Relaxed structures: C2/m BiSe2(10-1) on Fm-3m PbSe(100)

1 cell of BiSe2(10-1) on 3 of PbSe(100), with [010] along [011]; the film is strained by +4.4% and −3.1% in the plane and −0.4% along its normal. The learned potential PET-MAD placed the film on the substrate, for up to three pairs of terminations. DFT then relaxed up to 6 Å on each side of the interface, with the rest of the substrate held and the rest of the film rigid, and the same atoms of each slab alone.

The interface (16 Bi, 24 Pb and 56 Se atoms), relaxed in r2SCAN+rVV10:
96
Lattice="4.3452 0 0 0 13.0356 0 0 0 60.48" pbc="T T F"
Pb 2.167 2.171 6.785
Se 4.343 4.338 6.764
Pb 2.167 6.516 6.785
Se 4.343 8.683 6.764
Pb 2.167 10.861 6.785
Se 4.343 13.028 6.764
Pb 4.342 0 9.662
Se 2.168 2.169 9.67
Pb 4.342 4.345 9.662
Se 2.168 6.514 9.67
Pb 4.342 8.69 9.662
Se 2.168 10.859 9.67
Se 0 0 12.871
Pb 2.173 2.173 12.871
Se 0 4.345 12.871
Pb 2.173 6.518 12.871
Se 0 8.69 12.871
Pb 2.173 10.863 12.871
Pb 0 0 15.944
Se 2.173 2.173 15.944
Pb 0 4.345 15.944
Se 2.173 6.518 15.944
Pb 0 8.69 15.944
Se 2.173 10.863 15.944
Se 0 0 19.016
Pb 2.173 2.173 19.016
Se 0 4.345 19.016
Pb 2.173 6.518 19.016
Se 0 8.69 19.016
Pb 2.173 10.863 19.016
Pb 0 0 22.089
Se 2.173 2.173 22.089
Pb 0 4.345 22.089
Se 2.173 6.518 22.089
Pb 0 8.69 22.089
Se 2.173 10.863 22.089
Se 4.335 4.353 25.101
Pb 2.156 6.534 25.141
Se 4.337 8.676 25.135
Pb 2.151 2.16 25.196
Pb 2.159 10.852 25.265
Se 4.333 13.029 25.317
Pb 4.296 4.256 28.082
Se 2.149 2.165 28.163
Pb 0.017 8.782 28.22
Se 2.152 6.523 28.316
Se 2.155 10.893 28.258
Pb 0.01 13.034 28.277
Se 0.827 3.331 30.817
Bi 1.783 5.99 31.235
Se 4.233 8.606 31.184
Se 4.342 12.257 32.107
Se 3.958 4.639 32.478
Bi 1.778 9.959 32.617
Se 2.266 7.22 33.981
Se 0.117 0.258 34.24
Bi 2.276 2.282 34.601
Se 0.097 9.993 35.019
Se 0.117 4.051 35.581
Bi 0.179 7.381 35.88
Bi 2.252 11.009 36.778
Se 2.249 1.365 37.184
Se 2.251 8.467 37.723
Bi 0.08 3.111 38.11
Se 2.245 5.202 38.221
Se 0.078 11.033 38.805
Se 0.081 0.06 39.911
Se 2.261 5.901 40.488
Bi 0.078 7.984 40.603
Se 2.254 2.632 40.995
Se 2.257 9.731 41.53
Bi 2.254 0.088 41.935
Bi 0.079 3.635 42.761
Se 0.077 7.026 43.166
Se 0.079 1.093 43.705
Bi 2.252 8.773 44.092
Se 0.073 10.864 44.204
Se 2.251 3.659 44.787
Se 2.253 5.721 45.894
Se 0.088 11.563 46.47
Bi 2.251 0.609 46.585
Se 0.081 8.293 46.977
Se 0.084 2.357 47.512
Bi 0.082 5.749 47.917
Bi 2.252 9.296 48.743
Se 2.224 12.696 49.15
Se 2.24 6.739 49.669
Bi 4.264 1.48 50.135
Se 2.227 3.516 50.344
Se 0.099 9.347 50.682
Se 4.031 11.468 51.89
Bi 3.934 6.745 52.27
Se 2.222 4.383 52.533
Se 2.929 0.754 53.249
Se 2.041 7.965 53.683
Bi 1.946 11.415 53.664

The strained slab of C2/m BiSe2(10-1) alone (16 Bi and 32 Se atoms), relaxed in r2SCAN+rVV10:
48
Lattice="4.3452 0 0 0 13.0356 0 0 0 38.4" pbc="T T F"
Se 4.27 4.678 7.294
Se 0.191 8.477 8.588
Bi 1.815 6.145 8.756
Se 4.337 4.301 9.672
Se 0.115 12.208 9.738
Bi 1.761 9.87 10.269
Se 2.263 7.126 11.589
Se 0.07 0.171 11.879
Bi 2.131 2.225 12.088
Se 0.082 9.916 12.579
Se 0.065 4.025 13.019
Bi 0.153 7.299 13.438
Bi 2.229 11.018 14.274
Se 2.227 1.373 14.68
Se 2.228 8.475 15.219
Bi 0.057 3.119 15.605
Se 2.222 5.21 15.717
Se 0.055 11.041 16.301
Se 0.058 0.068 17.407
Se 2.238 5.91 17.984
Bi 0.055 7.992 18.098
Se 2.231 2.64 18.491
Se 2.234 9.739 19.026
Bi 2.231 0.096 19.431
Bi 0.057 3.643 20.256
Se 0.054 7.034 20.662
Se 0.056 1.101 21.201
Bi 2.229 8.781 21.588
Se 0.05 10.872 21.7
Se 2.228 3.667 22.283
Se 2.23 5.729 23.389
Se 0.065 11.571 23.966
Bi 2.228 0.617 24.081
Se 0.059 8.301 24.473
Se 0.061 2.365 25.008
Bi 0.059 5.757 25.413
Bi 2.229 9.304 26.239
Se 2.201 12.704 26.645
Se 2.218 6.747 27.165
Bi 4.241 1.488 27.63
Se 2.204 3.524 27.839
Se 0.076 9.355 28.177
Se 4.008 11.476 29.385
Bi 3.911 6.753 29.766
Se 2.199 4.391 30.029
Se 2.906 0.762 30.744
Se 2.018 7.973 31.178
Bi 1.923 11.423 31.16
